Relaxed structures: Im-3m Cs(110) on Fm-3m Pt(111)

3 cells of Cs(110) on 12 of Pt(111), with [1-1-1] along [10-1]; the film is strained by +4.3% and −4.2% in the plane and −0.6% along its normal. The learned potential PET-MAD placed the film on the substrate, for up to three pairs of terminations. DFT then relaxed up to 6 Å on each side of the interface, with the rest of the substrate held and the rest of the film rigid, and the same atoms of each slab alone.

The interface (Cs9Pt72), relaxed in r2SCAN+rVV10:
81
Lattice="-5.5655 0 0 0 -14.4596 0 0 0 38.4" pbc="T T F"
Pt -4.172 -13.652 7.476
Pt -1.389 -13.652 7.476
Pt -5.564 -11.242 7.476
Pt -2.781 -11.242 7.476
Pt -4.172 -8.832 7.476
Pt -1.389 -8.832 7.476
Pt -5.564 -6.422 7.476
Pt -2.781 -6.422 7.476
Pt -4.172 -4.012 7.476
Pt -1.389 -4.012 7.476
Pt -5.564 -1.602 7.476
Pt -2.781 -1.602 7.476
Pt -5.565 -12.853 9.768
Pt -2.782 -12.853 9.768
Pt -4.173 -10.443 9.768
Pt -1.391 -10.443 9.768
Pt -5.565 -8.033 9.768
Pt -2.782 -8.033 9.768
Pt -4.173 -5.623 9.768
Pt -1.391 -5.623 9.768
Pt -5.565 -3.213 9.768
Pt -2.782 -3.213 9.768
Pt -4.173 -0.803 9.768
Pt -1.391 -0.803 9.768
Pt -4.174 -12.05 12.019
Pt -1.391 -12.05 12.019
Pt -2.783 -9.64 12.019
Pt 0 -9.64 12.019
Pt -4.174 -7.23 12.019
Pt -1.391 -7.23 12.019
Pt -2.783 -4.82 12.019
Pt 0 -4.82 12.019
Pt -4.174 -2.41 12.019
Pt -1.391 -2.41 12.019
Pt -2.783 0 12.019
Pt 0 0 12.019
Pt -4.169 -13.646 14.26
Pt -1.391 -13.649 14.261
Pt -5.563 -11.234 14.26
Pt -2.779 -11.238 14.265
Pt -4.169 -8.828 14.261
Pt -1.388 -8.828 14.262
Pt -5.561 -6.419 14.264
Pt -2.779 -6.413 14.26
Pt -4.174 -4.009 14.261
Pt -1.385 -4.007 14.261
Pt -5.562 -1.596 14.264
Pt -2.78 -1.596 14.261
Pt -2.771 -12.832 16.528
Pt 0 -12.828 16.499
Pt -4.167 -10.419 16.522
Pt -1.379 -10.426 16.526
Pt -5.548 -8.021 16.516
Pt -2.778 -7.999 16.51
Pt -4.171 -5.605 16.528
Pt -1.377 -5.599 16.52
Pt -5.563 -3.192 16.525
Pt -2.771 -3.188 16.5
Pt -4.165 -0.775 16.521
Pt -1.391 -0.789 16.526
Pt -0.01 -14.425 18.794
Pt -4.176 -12.048 18.8
Pt -2.758 -9.605 18.799
Pt -1.367 -7.223 18.793
Pt -2.78 -4.785 18.797
Pt -4.158 -2.403 18.797
Pt -2.773 -14.436 18.859
Pt -1.381 -12.025 18.854
Pt -5.551 -9.614 18.853
Pt -4.159 -7.209 18.861
Pt -5.549 -4.795 18.853
Pt -1.386 -2.39 18.855
Cs -3.447 -10.81 21.743
Cs -1.95 -5.985 21.741
Cs -4.933 -1.178 21.744
Cs -1.672 -13.195 26.486
Cs -5.382 -8.375 26.486
Cs -3.527 -3.555 26.486
Cs -3.526 -10.786 30.811
Cs -1.671 -5.966 30.811
Cs -5.381 -1.147 30.811

The strained slab of Im-3m Cs(110) alone (Cs9), relaxed in r2SCAN+rVV10:
9
Lattice="-5.5655 0 0 0 -14.4596 0 0 0 22.4" pbc="T T F"
Cs -3.547 -10.779 6.851
Cs -1.667 -5.955 6.853
Cs -5.393 -1.144 6.862
Cs -1.682 -13.192 11.224
Cs -5.392 -8.372 11.224
Cs -3.537 -3.552 11.224
Cs -3.536 -10.783 15.549
Cs -1.681 -5.963 15.549
Cs -5.391 -1.143 15.549
